Relaxed point defects in Sc2GeO5 (C2/c)

Each is one defect in a periodic cell, named by the atoms that it adds and removes. Nearby atoms may have rearranged, and its site needn't be the most stable one. Unless it was free, the lattice is the bulk crystal's, which may come from another functional.

N in place of one O atom (Ge12NO59Sc24, charge +1), loosely relaxed in r2SCAN:
96
Lattice="0 10.491 0 -0.6483 0 10.6351 10.9181 0 0.0017" pbc="T T T"
Ge 1.814 6.407 0.448
Ge 7.222 1.144 0.485
O 5.705 2.039 0.472
O 0.305 7.294 0.52
Sc 3.667 1.558 0.61
Sc 5.312 6.718 0.741
Sc 9.187 6.791 0.671
Sc 10.731 1.481 0.78
O 1.729 2.164 0.767
O 7.24 7.366 0.797
O 8.69 1.917 1.08
O 3.276 7.106 1.108
O 5.497 4.718 1.19
O 8.947 4.745 1.229
O 1.602 4.789 1.169
O 0.051 9.997 1.202
O 3.465 10.031 1.165
O 7.065 10.041 1.227
O 3.793 2.798 2.319
O 9.283 8.053 2.348
Sc 1.755 3.3 2.599
Ge 5.293 3.698 2.638
O 5.314 7.739 2.646
Sc 7.242 8.554 2.614
Ge -0.153 8.973 2.641
O 10.752 2.46 2.677
Sc 8.841 3.306 2.744
Sc 3.39 8.568 2.682
O 6.796 2.804 2.969
O 1.339 8.073 2.95
O 1.548 4.728 4.125
O 5.058 4.737 4.067
O 3.557 10.041 4.069
O 7.168 10.006 4.127
O 10.542 9.981 4.092
O 1.883 1.886 4.211
O 9.101 4.727 4.193
O 7.361 7.061 4.182
Sc 5.308 6.721 4.542
O 3.379 7.379 4.49
Sc -0.136 1.424 4.612
O 8.881 2.141 4.592
Sc 1.432 6.827 4.635
Sc 6.899 1.552 4.67
Ge 3.368 1.144 4.798
O 4.865 2.055 4.773
O 10.306 7.254 4.812
Ge 8.808 6.341 4.865
Ge 1.558 4.17 5.823
O 5.448 8.439 5.795
Ge 6.939 9.356 5.787
Sc 3.416 8.95 5.941
Sc 5.011 3.813 6.016
Sc 10.417 8.957 6.041
O 6.903 3.123 6.122
Sc 8.849 3.681 6.065
O 1.454 8.405 6.089
N 0.139 3.139 6.353
O 3.019 3.38 6.387
O 8.382 8.577 6.412
O -0.36 0.432 6.519
O 3.156 0.503 6.468
O 6.718 0.453 6.53
O 8.595 5.725 6.542
O 1.49 5.793 6.502
O 5.208 5.776 6.52
O 8.814 2.361 7.706
O 0.678 2.646 7.715
O 3.516 7.757 7.668
Ge 10.25 1.406 7.945
Sc 6.816 1.908 7.944
Sc 3.095 1.951 7.943
Sc 1.481 7.23 7.91
O 4.944 2.752 7.971
Ge 4.977 6.794 7.961
Sc 8.503 7.176 8.047
O -0.474 8.007 7.972
O 6.466 7.693 8.297
O -0.56 0.524 9.437
O 3.125 0.472 9.361
O 8.659 5.696 9.449
O 1.319 5.752 9.414
O 4.722 5.767 9.397
O 6.8 0.487 9.457
O 6.951 3.39 9.545
O 1.567 8.568 9.576
O 2.915 3.109 9.712
O 8.518 8.375 9.844
Sc 4.911 3.793 9.868
Sc -0.47 8.99 9.9
Sc 1.003 3.766 9.986
Sc 6.558 8.938 9.991
O 9.933 3.183 10.083
O 4.522 8.469 10.139
Ge 3.024 9.374 10.138
Ge 8.426 4.103 10.186

N in place of one O atom (Ge12NO59Sc24, charge +3, atomic moments summing to 1.5 μB), loosely relaxed in r2SCAN:
96
Lattice="0 10.491 0 -0.6483 0 10.6351 10.9181 0 0.0017" pbc="T T T"
Ge 1.9 6.839 0.252
O 5.744 2.002 0.449
Ge 7.262 1.114 0.457
O 0.278 7.368 0.537
Sc 3.754 1.537 0.651
Sc 10.717 1.495 0.746
Sc 9.177 6.791 0.677
O 1.773 2.207 0.815
Sc 5.358 6.675 0.783
O 7.251 7.364 0.801
O 8.712 1.906 1.054
O 5.543 4.691 1.21
O 8.951 4.754 1.189
O 3.31 7.011 1.23
O 0.04 10.019 1.206
O 3.484 9.996 1.236
O 7.067 10.022 1.205
O 1.386 5.086 1.704
O 3.813 2.796 2.33
O 9.285 8.037 2.362
O 10.753 2.43 2.649
Sc 7.241 8.561 2.625
Ge 10.752 8.983 2.648
Sc 1.796 2.978 2.685
Sc 8.787 3.307 2.689
Ge 5.307 3.705 2.665
O 5.33 7.701 2.688
Sc 3.43 8.534 2.768
O 6.772 2.762 2.943
N 1.427 5.221 2.965
O 1.345 8.115 3
O 5.048 4.721 4.096
O 8.91 4.803 4.061
O 7.109 9.991 4.132
O 10.489 9.962 4.113
O 1.878 1.719 4.227
O 3.622 9.971 4.162
O 7.348 7.181 4.275
Sc -0.228 1.434 4.542
O 8.797 2.118 4.499
O 3.367 7.312 4.549
Sc 6.848 1.519 4.644
Sc 5.33 6.695 4.596
Sc 1.399 6.864 4.665
O 4.815 2.043 4.801
Ge 8.8 6.384 4.841
O 10.308 7.282 4.847
Ge 3.376 1.06 4.892
O -0.034 3.318 5.557
Ge 6.937 9.347 5.8
Sc 8.791 3.719 5.906
O 5.453 8.408 5.881
Sc 4.976 3.777 6.043
Sc 3.448 8.886 6.009
O 6.88 3.119 6.096
O 1.448 8.324 6.133
Sc 10.42 9.034 6.063
O 2.926 3.268 6.39
O 6.727 0.46 6.525
O -0.187 0.559 6.526
Ge 1.291 3.851 6.522
O 1.32 5.604 6.508
O 8.626 5.735 6.511
O 8.415 8.653 6.462
O 3.171 0.427 6.557
O 5.172 5.731 6.556
O 8.959 2.503 7.634
O 3.463 7.653 7.71
Ge 10.404 1.569 7.928
Sc 6.914 1.929 7.912
Sc 1.441 7.169 7.87
Sc 3.184 1.866 8.03
O 4.989 2.724 7.978
Ge 4.974 6.745 8.001
Sc 8.497 7.177 8.021
O -0.437 8.032 8.007
O 0.929 2.772 8.056
O 6.464 7.648 8.316
O 3.054 0.4 9.422
O 6.843 0.481 9.424
O -0.509 0.607 9.394
O 4.719 5.734 9.44
O 8.719 5.733 9.432
O 7.026 3.388 9.51
O 1.313 5.678 9.548
O 3.014 3.081 9.793
O 1.585 8.385 9.752
O 8.51 8.4 9.828
Sc 4.999 3.774 9.891
Sc -0.554 9.08 9.868
Sc 1.099 3.686 9.972
Sc 6.552 8.932 9.974
O 10.013 3.248 10.136
Ge 8.481 4.138 10.147
O 4.519 8.413 10.148
Ge 3.049 9.332 10.226

N in place of one O atom (Ge12NO59Sc24, charge +2, atomic moments summing to 0.8 μB), loosely relaxed in r2SCAN:
96
Lattice="0 10.491 0 -0.6483 0 10.6351 10.9181 0 0.0017" pbc="T T T"
Ge 1.777 6.376 0.43
Ge 7.29 1.127 0.493
O 0.275 7.279 0.497
O 5.793 2.047 0.557
Sc 9.133 6.782 0.627
Sc 10.776 1.446 0.705
Sc 3.767 1.525 0.666
Sc 5.28 6.688 0.74
O 1.798 2.109 0.765
O 7.193 7.359 0.784
O 3.231 7.125 1.064
O 8.758 1.839 1.16
O 5.505 4.714 1.24
O 8.98 4.739 1.193
O 1.603 4.77 1.155
O 0.068 9.958 1.197
O 3.459 9.983 1.198
O 7.037 10.021 1.205
O 9.233 7.996 2.319
O 3.817 2.758 2.401
Sc 1.805 3.326 2.482
O 5.26 7.735 2.648
Sc 7.193 8.553 2.591
Ge 10.738 8.866 2.574
O -0.083 2.443 2.669
Sc 8.872 3.331 2.711
Ge 5.316 3.698 2.683
Sc 3.348 8.531 2.685
O 1.301 7.964 2.932
O 6.838 2.831 3.018
O 10.504 9.882 4.029
O 5.08 4.72 4.121
O 1.798 4.754 4.103
O 9.068 4.783 4.143
O 7.139 10.036 4.108
O 3.306 10.068 4.083
O 7.306 7.121 4.181
Sc -0.207 1.274 4.419
O 3.329 7.356 4.512
O 1.842 2.076 4.552
O 8.96 2.182 4.603
Sc 5.281 6.714 4.559
Sc 1.376 6.773 4.595
Sc 6.94 1.572 4.684
O 4.862 2.04 4.838
Ge 8.763 6.395 4.823
O 10.27 7.289 4.786
Ge 3.391 1.11 4.914
Ge 1.72 3.697 5.523
O 5.389 8.498 5.766
Ge 6.909 9.376 5.769
Sc 3.356 8.886 5.977
O 6.961 3.135 6.137
Sc 5.074 3.822 6.098
Sc 8.837 3.792 6.05
O 1.404 8.246 6.108
Sc 10.402 8.979 6.056
O -0.206 0.538 6.431
N 0.181 4.407 6.399
O 8.371 8.618 6.386
O 6.761 0.478 6.524
O 0.72 5.606 6.544
O 5.247 5.789 6.531
O 8.492 5.79 6.493
O 3.186 0.459 6.559
O 3.075 3.522 6.573
O 9.038 2.441 7.608
O 3.434 7.602 7.63
Ge -0.436 1.477 7.941
Sc 6.961 1.914 7.953
O 5.053 2.739 8.007
Ge 4.96 6.764 7.991
Sc 1.385 7.208 7.963
Sc 8.443 7.209 8.017
O 10.398 8.038 7.968
Sc 3.147 1.918 8.074
O 1.052 2.415 8.171
O 6.42 7.729 8.264
O 3.221 0.44 9.447
O 10.237 0.49 9.384
O 1.318 5.717 9.394
O 4.773 5.728 9.42
O 8.661 5.701 9.395
O 6.839 0.49 9.459
O 1.533 8.597 9.517
O 7.07 3.32 9.571
O 3.079 3.102 9.842
O 8.468 8.366 9.832
Sc 1.121 3.664 9.902
Sc 5.025 3.759 9.912
Sc -0.527 9.005 9.876
Sc 6.512 8.947 9.974
O 10.009 3.176 10.101
O 4.48 8.405 10.09
Ge 8.523 4.111 10.151
Ge 2.999 9.332 10.171

N in place of one O atom (Ge12NO59Sc24, charge -1), loosely relaxed in r2SCAN:
96
Lattice="0 10.491 0 -0.6483 0 10.6351 10.9181 0 0.0017" pbc="T T T"
Ge 7.257 1.134 0.462
O 5.761 2.047 0.499
Ge 1.778 6.404 0.54
O 0.296 7.346 0.506
Sc 9.189 6.818 0.64
Sc 10.796 1.506 0.725
Sc 3.7 1.592 0.686
Sc 5.292 6.733 0.739
O 1.774 2.168 0.787
O 7.229 7.377 0.78
O 8.726 1.888 1.057
O 3.263 7.167 1.097
O 5.535 4.755 1.209
O 8.921 4.778 1.184
O 0.066 9.994 1.211
O 3.469 10.022 1.243
O 7.081 10.03 1.209
O 1.579 4.832 1.307
O 9.277 8.031 2.344
O 3.79 2.861 2.352
O 10.745 2.502 2.633
Ge 5.303 3.725 2.64
Sc 7.233 8.539 2.602
Ge -0.13 8.922 2.631
Sc 8.817 3.295 2.685
Sc 1.743 3.367 2.743
O 5.303 7.721 2.665
Sc 3.359 8.539 2.753
O 6.769 2.778 2.931
O 1.327 7.972 2.987
O 1.847 1.734 4.142
O 5.117 4.736 4.088
O 8.89 4.777 4.072
O 10.527 9.923 4.08
O 7.104 9.974 4.109
O 7.346 7.147 4.237
O 3.541 9.994 4.153
O 8.777 2.071 4.449
O 1.646 4.631 4.36
Sc -0.196 1.434 4.518
O 3.369 7.312 4.534
Sc 6.843 1.516 4.623
Sc 5.305 6.704 4.573
Sc 1.428 6.629 4.731
O 4.831 1.996 4.76
O 10.32 7.216 4.84
Ge 3.312 1.121 4.887
Ge 8.793 6.358 4.855
O -0.154 3.189 5.626
O 5.44 8.418 5.842
Ge 6.935 9.338 5.782
Sc 8.81 3.658 5.924
Sc 4.965 3.753 6.02
Sc 3.392 8.908 5.983
Sc 10.467 9.014 6.044
O 6.875 3.077 6.077
O 1.452 8.31 6.135
Ge 1.361 3.91 6.205
O 3.008 3.212 6.262
O 8.41 8.602 6.396
O 3.156 0.448 6.55
O 6.734 0.44 6.519
O -0.26 0.512 6.498
O 5.197 5.731 6.535
O 8.587 5.71 6.521
O 1.296 5.633 6.673
O 8.933 2.432 7.63
O 3.497 7.674 7.683
Ge -0.382 1.661 7.888
Sc 6.916 1.937 7.904
Sc 3.061 1.964 8.03
N 1.038 2.828 7.974
O 4.988 2.786 7.977
Ge 4.986 6.762 7.965
Sc 1.448 7.188 7.97
Sc 8.523 7.195 8.015
O -0.48 8.022 7.983
O 6.469 7.684 8.286
O 6.794 0.491 9.426
O -0.557 0.602 9.351
O 8.675 5.73 9.417
O 4.762 5.765 9.42
O 3.165 0.496 9.457
O 7.027 3.378 9.519
O 1.351 5.772 9.509
O 1.556 8.647 9.549
O 8.507 8.407 9.824
O 3.059 3.147 9.856
Sc 4.986 3.78 9.88
Sc -0.477 9.093 9.853
Sc 1.103 3.734 9.953
Sc 6.545 8.948 9.965
O 9.983 3.238 10.134
O 4.507 8.482 10.139
Ge 8.48 4.131 10.155
Ge 3.005 9.392 10.205

N in place of one O atom (Ge12NO59Sc24, atomic moments summing to 0.7 μB), loosely relaxed in r2SCAN:
96
Lattice="0 10.491 0 -0.6483 0 10.6351 10.9181 0 0.0017" pbc="T T T"
Ge 7.246 1.126 0.477
O 5.748 2.037 0.503
Ge 1.802 6.373 0.469
O 0.306 7.289 0.515
Sc 3.708 1.561 0.653
Sc 5.304 6.711 0.748
Sc 9.19 6.79 0.666
Sc 10.75 1.47 0.752
O 1.756 2.127 0.787
O 7.236 7.36 0.8
O 8.707 1.889 1.089
O 3.263 7.112 1.105
O 5.522 4.732 1.213
O 1.596 4.776 1.202
O 8.931 4.753 1.211
O 0.054 9.984 1.225
O 3.476 10.014 1.205
O 7.074 10.023 1.223
O 3.801 2.815 2.336
O 9.279 8.03 2.358
Sc 1.757 3.303 2.614
Sc 7.234 8.539 2.614
O 10.746 2.482 2.663
Sc 8.821 3.297 2.719
Ge 5.293 3.715 2.654
O 5.307 7.72 2.659
Sc 3.382 8.548 2.709
Ge -0.157 8.953 2.658
O 6.777 2.798 2.967
O 1.336 8.051 2.972
O 5.071 4.734 4.096
O 1.641 4.751 4.128
O 9.019 4.759 4.139
O 10.516 9.948 4.111
O 3.575 10.012 4.11
O 7.126 9.99 4.121
O 1.876 1.815 4.16
O 7.351 7.098 4.211
O 8.812 2.109 4.517
O 3.38 7.365 4.52
Sc -0.172 1.436 4.556
Sc 5.306 6.709 4.57
Sc 6.861 1.536 4.653
Sc 1.432 6.803 4.665
Ge 3.34 1.12 4.832
O 4.83 2.043 4.787
O 10.31 7.261 4.839
Ge 8.806 6.362 4.864
Ge 1.506 4.141 5.824
O 5.451 8.427 5.829
Ge 6.94 9.35 5.791
N -0.032 3.205 5.88
Sc 8.794 3.69 5.999
Sc 3.417 8.94 5.975
O 6.869 3.091 6.119
Sc 4.969 3.776 6.052
O 1.459 8.388 6.117
Sc 10.441 9.011 6.071
O 2.966 3.348 6.394
O 8.399 8.597 6.413
O 6.729 0.449 6.53
O -0.279 0.499 6.54
O 3.149 0.489 6.506
O 8.572 5.732 6.531
O 1.417 5.755 6.538
O 5.2 5.751 6.537
O 8.913 2.419 7.68
O 3.511 7.718 7.681
Sc 6.876 1.921 7.935
Sc 1.468 7.21 7.938
Ge 10.409 1.519 7.978
Sc 3.04 1.942 8.012
O 4.96 2.751 7.984
Ge 4.983 6.774 7.974
Sc 8.511 7.185 8.039
O -0.475 8.006 7.985
O 0.964 2.491 8.208
O 6.468 7.686 8.297
O 3.186 0.469 9.418
O 6.794 0.478 9.445
O 10.235 0.509 9.427
O 1.339 5.735 9.433
O 8.665 5.705 9.435
O 4.749 5.757 9.415
O 6.999 3.37 9.539
O 1.563 8.605 9.565
O 3.022 3.124 9.823
O 8.51 8.37 9.848
Sc 4.959 3.776 9.885
Sc -0.479 9.017 9.897
Sc 1.071 3.7 9.967
Sc 6.554 8.931 9.987
O 9.958 3.197 10.122
O 4.519 8.456 10.146
Ge 8.46 4.11 10.175
Ge 3.023 9.37 10.172

Sb in place of one Ge atom (Ge11O60SbSc24, charge -1), loosely relaxed in r2SCAN:
96
Lattice="0 10.491 0 -0.6483 0 10.6351 10.9181 0 0.0017" pbc="T T T"
Ge 7.245 1.159 0.47
O 5.745 2.062 0.519
Sc 9.193 6.868 0.623
O 0.298 7.423 0.55
Sc 3.692 1.527 0.669
Sc 10.723 1.557 0.683
Sc 5.334 6.734 0.672
O 3.367 7.376 0.747
O 1.753 2.124 0.798
Ge 1.798 6.464 0.817
O 7.232 7.41 0.757
O 8.681 1.985 1.05
O 10.702 10.101 1.082
O 5.475 4.757 1.217
O 8.921 4.82 1.189
O 7.077 10.056 1.206
O 1.667 4.738 1.258
O 3.433 9.983 1.26
O 9.224 8.058 2.342
O 3.805 2.777 2.368
Sc 1.758 3.256 2.644
Sc 7.227 8.559 2.591
O 10.726 2.505 2.662
Sc 8.817 3.343 2.695
Ge 5.271 3.726 2.651
O 1.835 6.966 2.654
O 5.3 7.654 2.653
Sc 3.4 8.397 2.712
Sb 0.031 8.96 2.679
O 6.766 2.827 2.967
O 5.056 4.72 4.112
O 9.005 4.812 4.085
O 3.479 9.933 4.125
O 7.049 10.016 4.094
O 1.837 1.769 4.216
O 1.68 4.621 4.225
O 7.363 7.148 4.22
O 10.225 10.07 4.192
O 8.781 2.178 4.515
Sc -0.225 1.482 4.588
Sc 6.846 1.563 4.647
Sc 5.342 6.69 4.615
O 3.434 7.335 4.628
Sc 1.508 6.659 4.655
O 10.38 7.287 4.739
O 4.799 1.989 4.817
Ge 8.851 6.417 4.81
Ge 3.31 1.047 4.854
Ge 6.942 9.371 5.769
O -0.078 3.184 5.887
Ge 1.444 4.051 5.906
O 5.459 8.438 5.859
Sc 8.814 3.73 5.96
Sc 3.387 8.89 6.027
O 6.866 3.137 6.105
Sc 4.928 3.74 6.063
O 1.443 8.337 6.082
Sc 10.462 9.044 6.067
O 8.411 8.615 6.369
O 3.151 0.446 6.542
O 6.779 0.474 6.522
O 2.923 3.289 6.454
O 5.219 5.717 6.547
O 8.637 5.771 6.478
O -0.22 0.534 6.558
O 1.285 5.661 6.609
O 8.927 2.489 7.646
O 3.468 7.62 7.689
Ge -0.472 1.615 7.944
Sc 6.902 1.962 7.921
O 4.962 2.736 7.99
Ge 4.989 6.765 7.967
Sc 1.409 7.155 8.033
Sc 8.509 7.21 8.001
O 10.419 8.008 7.956
Sc 3.041 1.881 8.084
O 1.012 2.523 8.29
O 6.466 7.693 8.27
O 6.8 0.53 9.433
O 10.177 0.596 9.368
O 4.792 5.744 9.407
O 8.657 5.754 9.404
O 1.508 8.79 9.4
O 3.215 0.44 9.503
O 7.005 3.42 9.508
O 1.273 5.847 9.635
O 3.036 3.132 9.85
O 8.494 8.407 9.784
Sc -0.508 9.107 9.845
Sc 4.957 3.767 9.889
Sc 6.55 8.983 9.941
Sc 1.107 3.807 10.003
O 9.977 3.296 10.097
O 4.56 8.517 10.064
Ge 8.457 4.169 10.157
Ge 2.979 9.286 10.239

Sb in place of one Ge atom (Ge11O60SbSc24, charge +1), loosely relaxed in r2SCAN:
96
Lattice="0 10.491 0 -0.6483 0 10.6351 10.9181 0 0.0017" pbc="T T T"
Ge 1.798 6.383 0.442
Ge 7.264 1.115 0.486
O 5.768 2.032 0.526
O 0.3 7.289 0.495
Sc 3.741 1.534 0.674
Sc 10.759 1.46 0.713
Sc 9.181 6.79 0.652
O 1.777 2.115 0.777
Sc 5.294 6.701 0.754
O 7.224 7.349 0.798
O 8.729 1.861 1.11
O 3.249 7.134 1.088
O 5.492 4.724 1.238
O 8.962 4.746 1.196
O 1.611 4.777 1.171
O 0.055 9.98 1.192
O 3.467 9.995 1.208
O 7.054 10.014 1.22
O 9.267 8.032 2.342
O 3.794 2.776 2.38
Sc 1.764 3.311 2.525
Sc 7.221 8.537 2.608
Ge 10.748 8.954 2.625
O -0.13 2.452 2.664
Sc 8.82 3.302 2.697
Ge 5.28 3.713 2.683
O 5.284 7.732 2.66
Sc 3.361 8.557 2.706
O 1.318 8.049 2.946
O 6.776 2.81 2.98
O 1.668 4.818 4.025
O 5.056 4.736 4.123
O 8.984 4.772 4.109
O 7.123 9.995 4.116
O 10.538 9.963 4.076
O 3.385 10.094 4.092
O 7.325 7.119 4.22
Sc -0.234 1.426 4.531
O 1.884 2.146 4.49
O 8.804 2.098 4.495
O 3.356 7.396 4.522
Sc 6.86 1.526 4.646
Sc 5.287 6.728 4.57
Sc 1.396 6.856 4.64
O 4.834 2.067 4.826
Ge 8.786 6.372 4.842
O 10.283 7.286 4.814
Ge 3.341 1.166 4.894
Sb 1.523 3.967 5.734
O -0.152 3.166 5.804
O 5.413 8.469 5.805
Ge 6.925 9.357 5.788
Sc 8.79 3.71 5.983
Sc 3.388 8.946 5.987
O 6.913 3.087 6.124
Sc 5.065 3.806 6.092
O 1.434 8.369 6.114
Sc 10.415 9.016 6.068
O 8.384 8.605 6.41
O -0.263 0.507 6.508
O 3.168 0.498 6.546
O 6.733 0.458 6.526
O 1.263 5.689 6.494
O 8.586 5.733 6.512
O 5.227 5.778 6.54
O 3.088 3.451 6.592
O 8.956 2.442 7.666
O 3.478 7.677 7.656
Ge -0.463 1.54 7.943
Sc 1.437 7.192 7.924
Sc 6.931 1.901 7.956
O 5.029 2.734 8.021
Ge 4.97 6.776 7.992
Sc 8.492 7.188 8.026
O 10.428 8.006 7.968
Sc 3.129 1.905 8.093
O 1.033 2.503 8.164
O 6.452 7.702 8.283
O 10.273 0.522 9.39
O 1.344 5.727 9.411
O 4.756 5.742 9.422
O 8.675 5.708 9.416
O 3.214 0.435 9.452
O 6.82 0.47 9.455
O 1.553 8.593 9.536
O 7.038 3.352 9.557
O 8.5 8.368 9.835
O 3.059 3.104 9.852
Sc 1.108 3.691 9.938
Sc 5.003 3.769 9.913
Sc -0.491 9.021 9.87
Sc 6.543 8.926 9.985
O 9.996 3.195 10.106
O 4.508 8.422 10.126
Ge 8.499 4.114 10.156
Ge 3.011 9.329 10.186

Sb in place of one Ge atom (Ge11O60SbSc24, atomic moments summing to 0.8 μB), loosely relaxed in r2SCAN:
96
Lattice="0 10.491 0 -0.6483 0 10.6351 10.9181 0 0.0017" pbc="T T T"
Ge 7.274 1.121 0.479
O 5.782 2.047 0.516
Ge 1.789 6.404 0.468
O 0.286 7.306 0.494
Sc 9.169 6.804 0.642
Sc 3.74 1.566 0.694
Sc 5.277 6.71 0.746
Sc 10.789 1.504 0.754
O 1.796 2.159 0.815
O 7.206 7.354 0.785
O 8.741 1.873 1.088
O 3.24 7.199 1.063
O 5.533 4.739 1.216
O 1.642 4.817 1.24
O 8.943 4.766 1.181
O 0.049 10.009 1.216
O 3.48 10.027 1.248
O 7.051 10.019 1.21
O 9.249 8.061 2.308
O 3.817 2.84 2.351
O -0.14 2.526 2.65
Sc 7.207 8.527 2.599
Ge 10.73 8.972 2.646
Sc 1.788 3.342 2.681
Sc 8.84 3.317 2.695
Ge 5.328 3.709 2.65
O 5.275 7.713 2.662
Sc 3.362 8.579 2.752
O 6.811 2.793 2.947
O 1.307 8.069 2.956
O 5.114 4.712 4.102
O 8.99 4.789 4.099
O 7.112 9.964 4.112
O 10.484 9.989 4.079
O 1.881 1.788 4.154
O 7.311 7.098 4.198
O 3.537 10.029 4.153
O 1.698 4.751 4.288
Sc -0.152 1.459 4.529
O 8.833 2.112 4.478
O 3.337 7.339 4.518
Sc 6.903 1.502 4.621
Sc 5.274 6.691 4.565
Sc 1.357 6.833 4.643
O 4.907 1.968 4.731
O 10.243 7.344 4.738
Ge 8.78 6.383 4.843
Ge 3.349 1.158 4.918
O -0.084 3.152 5.781
O 5.429 8.398 5.836
Ge 6.909 9.333 5.784
Sc 8.846 3.686 5.947
Sc 5.05 3.715 6.023
Sc 3.397 8.919 5.971
Sc 10.406 9.045 6.041
O 6.934 3.071 6.103
O 1.424 8.431 6.095
O 3.113 2.968 6.206
Sb 1.504 4.133 6.169
O 8.374 8.579 6.39
O 6.755 0.437 6.526
O -0.255 0.517 6.523
O 5.139 5.701 6.539
O 8.582 5.73 6.505
O 0.875 5.951 6.521
O 3.201 0.412 6.564
O 8.968 2.458 7.673
O 3.457 7.643 7.656
Sc 6.943 1.911 7.935
Ge -0.458 1.546 7.954
O 5.025 2.741 7.997
Ge 4.953 6.744 7.971
Sc 8.499 7.196 8.016
Sc 1.399 7.294 7.955
O 10.399 8.098 7.986
Sc 3.143 1.864 8.067
O 1.047 2.485 8.221
O 6.442 7.661 8.284
O 6.808 0.477 9.443
O 10.255 0.557 9.417
O 4.741 5.74 9.423
O 8.685 5.72 9.406
O 1.341 5.76 9.43
O 3.231 0.447 9.48
O 7.05 3.364 9.533
O 1.524 8.677 9.559
O 3.073 3.117 9.832
O 8.476 8.38 9.833
Sc 5.012 3.771 9.894
Sc -0.522 9.064 9.896
Sc 1.134 3.712 10.006
Sc 6.522 8.928 9.971
O 10.016 3.232 10.124
Ge 8.506 4.126 10.149
O 4.492 8.437 10.124
Ge 3.001 9.349 10.232

Ga in place of one Ge atom (GaGe11O60Sc24, charge +1), loosely relaxed in r2SCAN:
96
Lattice="0 10.491 0 -0.6483 0 10.6351 10.9181 0 0.0017" pbc="T T T"
Ge 7.269 1.121 0.447
O 5.772 2.037 0.488
Ge 1.785 6.389 0.531
O 0.293 7.308 0.544
Sc 3.744 1.54 0.688
Sc 10.755 1.456 0.735
Sc 9.175 6.798 0.66
O 1.777 2.131 0.813
Sc 5.293 6.712 0.758
O 7.224 7.363 0.798
O 8.724 1.886 1.064
O 3.256 7.135 1.119
O 5.536 4.726 1.212
O 8.966 4.749 1.169
O 0.052 9.973 1.223
O 7.07 10.027 1.196
O 1.627 4.797 1.313
O 3.473 10.006 1.256
O 3.806 2.822 2.346
O 9.259 8.017 2.37
O 10.744 2.424 2.608
Sc 1.741 3.235 2.644
Sc 7.207 8.557 2.605
Sc 8.818 3.317 2.671
Ge 5.306 3.714 2.654
O 5.286 7.712 2.681
Ge -0.154 8.911 2.651
Sc 3.346 8.523 2.761
O 6.794 2.795 2.954
O 1.305 7.979 3.024
O 8.828 4.835 4.044
O 5.053 4.727 4.094
O 7.123 10.011 4.108
O 10.519 9.961 4.08
O 1.889 1.767 4.157
O 0.902 4.519 4.244
O 3.548 9.984 4.152
O 7.316 7.214 4.273
Sc -0.146 1.419 4.457
O 8.866 2.158 4.518
Sc 6.884 1.534 4.633
Sc 5.288 6.707 4.589
O 3.328 7.275 4.551
O 4.86 2.002 4.784
Ge 8.77 6.419 4.835
Sc 1.357 6.702 4.79
Ge 3.351 1.106 4.883
O 10.285 7.3 4.863
O 0.176 3.667 5.224
O 5.436 8.442 5.844
Ge 6.933 9.36 5.775
Sc 8.78 3.761 5.879
Sc 4.966 3.761 6.035
Sc 3.401 8.903 5.989
O 6.91 3.134 6.084
O 1.431 8.344 6.131
Sc 10.444 9.054 6.074
O 3.033 3.185 6.366
O 8.408 8.666 6.44
O 3.166 0.436 6.546
O 6.768 0.477 6.513
O -0.162 0.627 6.472
O 5.18 5.733 6.547
O 8.594 5.756 6.5
Ga 1.438 3.95 6.595
O 1.385 5.727 6.646
O 9.032 2.543 7.559
O 3.497 7.7 7.701
Ge -0.458 1.585 7.938
Sc 6.953 1.946 7.908
Sc 3.191 1.883 8.04
O 5.041 2.721 7.999
Ge 4.974 6.759 7.984
Sc 1.459 7.228 7.99
Sc 8.515 7.207 8.022
O -0.477 8.056 7.993
O 0.966 2.728 8.058
O 6.466 7.665 8.299
O 6.851 0.491 9.414
O 10.342 0.558 9.363
O 4.737 5.743 9.425
O 8.726 5.728 9.412
O 3.174 0.446 9.464
O 7.06 3.385 9.502
O 1.322 5.732 9.5
O 1.55 8.613 9.602
O 3.042 3.105 9.812
O 8.506 8.381 9.849
Sc 5.007 3.777 9.897
Sc -0.483 9.026 9.901
Sc 6.544 8.933 9.969
O 10.011 3.188 10.086
Sc 1.119 3.727 10.068
Ge 8.52 4.13 10.131
O 4.512 8.447 10.157
Ge 3.013 9.348 10.232
